Relaxed structures: Fm-3m Al(100) on P-62m NaO(10-10)

10 cells of Al(100) on 3 of NaO(10-10), with [01-3] along [1-210]; the film is strained by +4.9% and −2.9% in the plane and −0.7% along its normal. The learned potential PET-MAD placed the film on the substrate, for up to three pairs of terminations. DFT then relaxed up to 6 Å on each side of the interface, with the rest of the substrate held and the rest of the film rigid, and the same atoms of each slab alone.

The interface (Al60Na72O72), relaxed in r2SCAN+rVV10:
204
Lattice="0 6.1055 0 -13.2001 0 0 0 0 46.08" pbc="T T F"
Na -11 4.462 6.886
Na -6.6 4.462 6.886
Na -2.2 4.462 6.886
Na -8.801 2.004 7.131
Na -4.401 2.004 7.131
Na -0.001 2.004 7.131
O -12.451 6.067 7.086
O -9.559 6.073 7.101
O -8.051 6.067 7.086
O -5.159 6.073 7.101
O -3.651 6.067 7.086
O -0.759 6.073 7.101
O -10.242 3.068 8.649
O -5.842 3.068 8.649
O -1.442 3.068 8.649
Na -11.004 0.82 8.732
Na -6.603 0.82 8.732
Na -2.204 0.82 8.732
O -11.765 3.062 8.654
O -7.365 3.062 8.654
O -2.965 3.062 8.654
Na -8.801 4.878 8.814
Na -4.401 4.878 8.814
Na -0.001 4.878 8.814
Na -8.801 2.133 10.317
Na -4.401 2.133 10.317
Na -0.001 2.133 10.317
O -12.433 0.012 10.534
O -9.567 0.009 10.537
O -8.033 0.012 10.534
O -5.167 0.009 10.537
O -3.633 0.012 10.534
O -0.767 0.009 10.537
Na -11 4.172 10.678
Na -6.6 4.172 10.678
Na -2.2 4.172 10.678
Na -11 1.117 12.1
Na -6.6 1.117 12.1
Na -2.2 1.117 12.1
O -12.428 3.053 12.272
O -9.572 3.053 12.272
O -8.028 3.053 12.272
O -5.172 3.053 12.272
O -3.628 3.053 12.272
O -0.772 3.053 12.272
Na -8.8 5.189 12.448
Na -4.4 5.189 12.448
Na 0 5.189 12.448
O -11.762 0 14.034
O -10.238 0 14.034
O -7.362 0 14.034
O -5.838 0 14.034
O -2.962 0 14.034
O -1.438 0 14.034
Na -8.8 1.832 14.034
Na -4.4 1.832 14.034
Na 0 1.832 14.034
Na -11 3.872 14.034
Na -6.6 3.872 14.034
Na -2.2 3.872 14.034
Na -8.8 5.189 15.621
Na -4.4 5.189 15.621
Na 0 5.189 15.621
O -12.428 3.053 15.797
O -9.572 3.053 15.797
O -8.028 3.053 15.797
O -5.172 3.053 15.797
O -3.628 3.053 15.797
O -0.772 3.053 15.797
Na -11 1.117 15.969
Na -6.6 1.117 15.969
Na -2.2 1.117 15.969
Na -11 4.17 17.387
Na -6.6 4.17 17.387
Na -2.2 4.17 17.387
O -12.428 0 17.559
O -9.572 0 17.559
O -8.028 0 17.559
O -5.172 0 17.559
O -3.628 0 17.559
O -0.772 0 17.559
Na -8.8 2.137 17.735
Na -4.4 2.137 17.735
Na 0 2.137 17.735
Na -11 0.819 19.322
Na -6.6 0.819 19.322
Na -2.2 0.819 19.322
O -11.762 3.053 19.322
O -10.238 3.053 19.322
O -7.362 3.053 19.322
O -5.838 3.053 19.322
O -2.962 3.053 19.322
O -1.438 3.053 19.322
Na -8.8 4.885 19.322
Na -4.4 4.885 19.322
Na 0 4.885 19.322
Na -8.8 2.137 20.909
Na -4.4 2.137 20.909
Na 0 2.137 20.909
O -12.428 0 21.084
O -9.572 0 21.084
O -8.028 0 21.084
O -5.172 0 21.084
O -3.628 0 21.084
O -0.772 0 21.084
Na -11 4.17 21.256
Na -6.6 4.17 21.256
Na -2.2 4.17 21.256
Na -2.161 1.095 22.621
Na -10.912 1.08 22.652
O -3.647 3.074 22.73
Na -6.688 1.145 22.784
O -0.79 3.043 22.841
O -12.457 3.063 22.774
O -5.182 3.077 22.831
O -9.628 3.012 22.939
O -8.096 2.978 22.955
Na -4.463 5.172 23.026
Na -8.714 5.138 23.102
Na -0.016 5.173 23.085
Na -4.341 1.627 24.249
Na -13.065 1.7 24.412
Na -2.36 3.808 24.485
O -2.905 5.988 24.473
O -11.648 6.074 24.524
Na -11.169 3.86 24.608
O -1.431 0.087 24.745
O -10.139 6.026 24.677
O -7.324 0.003 24.846
O -5.814 0.089 24.765
Na -8.857 1.859 24.832
Na -5.838 3.982 25.402
O -3.804 2.672 25.977
O -12.848 3.08 26.084
Na -8.713 4.88 26.217
Na -3.931 0.125 26.539
Na -1.58 1.868 26.506
Na -11.127 0.546 26.625
Na -0.839 4.948 26.608
O -10.107 3.08 26.773
Na -6.555 1.029 26.871
O -7.462 3.17 27.424
Al -11.79 3.276 27.443
Al -3.873 3.272 27.592
O -5.091 4.58 27.619
O -2.182 3.633 27.929
Al -9.022 2.667 28.171
Al -6.478 4.107 28.611
Al -8.69 0.149 29.137
Al -1.131 3.019 29.221
Al -1.925 0.344 29.342
Al -12.509 5.154 29.29
Al -4.591 1.469 29.423
Al -11.575 1.564 29.409
Al -9.331 2.161 30.943
Al -7.946 4.455 30.936
Al -6.708 0.862 30.995
Al -5.401 3.388 31.12
Al -10.541 5.729 31.104
Al -3.968 5.722 31.181
Al -0.124 0.963 31.289
Al -2.735 2.217 31.267
Al -11.968 3.393 31.266
Al -1.393 4.62 31.285
Al -7.319 2.705 33.041
Al -8.649 0.286 33.075
Al -11.24 1.483 33.126
Al -4.728 1.501 33.128
Al -9.942 3.932 33.085
Al -6.08 5.191 33.07
Al -2.112 0.318 33.188
Al -0.718 2.759 33.207
Al -3.41 3.959 33.191
Al -12.619 5.215 33.177
Al -6.681 0.91 35.126
Al -0.081 0.91 35.126
Al -9.321 2.131 35.126
Al -2.721 2.131 35.126
Al -11.961 3.352 35.126
Al -5.361 3.352 35.126
Al -8.001 4.573 35.126
Al -1.401 4.573 35.126
Al -10.641 5.794 35.126
Al -4.041 5.794 35.126
Al -8.663 0.298 37.122
Al -2.063 0.298 37.122
Al -11.303 1.519 37.122
Al -4.703 1.519 37.122
Al -7.343 2.74 37.122
Al -0.743 2.74 37.122
Al -9.983 3.961 37.122
Al -3.383 3.961 37.122
Al -12.623 5.182 37.122
Al -6.023 5.182 37.122
Al -6.679 0.908 39.144
Al -0.079 0.908 39.144
Al -9.319 2.129 39.144
Al -2.719 2.129 39.144
Al -11.959 3.35 39.144
Al -5.359 3.35 39.144
Al -7.999 4.571 39.144
Al -1.399 4.571 39.144
Al -10.639 5.793 39.144
Al -4.039 5.793 39.144

The strained slab of Fm-3m Al(100) alone (Al60), relaxed in r2SCAN+rVV10:
60
Lattice="0 6.1055 0 -13.2001 0 0 0 0 24" pbc="T T F"
Al -8.646 0.212 7.034
Al -2.046 0.212 7.034
Al -11.286 1.433 7.034
Al -4.686 1.433 7.034
Al -7.326 2.654 7.034
Al -0.726 2.654 7.034
Al -9.966 3.875 7.034
Al -3.366 3.875 7.034
Al -12.606 5.096 7.034
Al -6.006 5.096 7.034
Al -6.666 0.823 9.025
Al -0.066 0.823 9.025
Al -9.306 2.044 9.025
Al -2.706 2.044 9.025
Al -11.946 3.265 9.025
Al -5.346 3.265 9.025
Al -7.986 4.486 9.025
Al -1.386 4.486 9.025
Al -10.626 5.707 9.025
Al -4.026 5.707 9.025
Al -8.646 0.213 11.012
Al -2.046 0.213 11.012
Al -11.286 1.434 11.012
Al -4.686 1.434 11.012
Al -7.326 2.655 11.012
Al -0.726 2.655 11.012
Al -9.966 3.876 11.012
Al -3.366 3.876 11.012
Al -12.606 5.097 11.012
Al -6.006 5.097 11.012
Al -6.666 0.824 13.003
Al -0.066 0.824 13.003
Al -9.306 2.045 13.003
Al -2.706 2.045 13.003
Al -11.946 3.266 13.003
Al -5.346 3.266 13.003
Al -7.986 4.487 13.003
Al -1.386 4.487 13.003
Al -10.626 5.708 13.003
Al -4.026 5.708 13.003
Al -8.648 0.212 15
Al -2.048 0.212 15
Al -11.288 1.433 15
Al -4.688 1.433 15
Al -7.328 2.654 15
Al -0.728 2.654 15
Al -9.968 3.875 15
Al -3.368 3.875 15
Al -12.608 5.096 15
Al -6.008 5.096 15
Al -6.664 0.822 17.021
Al -0.064 0.822 17.021
Al -9.304 2.043 17.021
Al -2.704 2.043 17.021
Al -11.944 3.264 17.021
Al -5.344 3.264 17.021
Al -7.984 4.485 17.021
Al -1.384 4.485 17.021
Al -10.624 5.707 17.021
Al -4.024 5.707 17.021
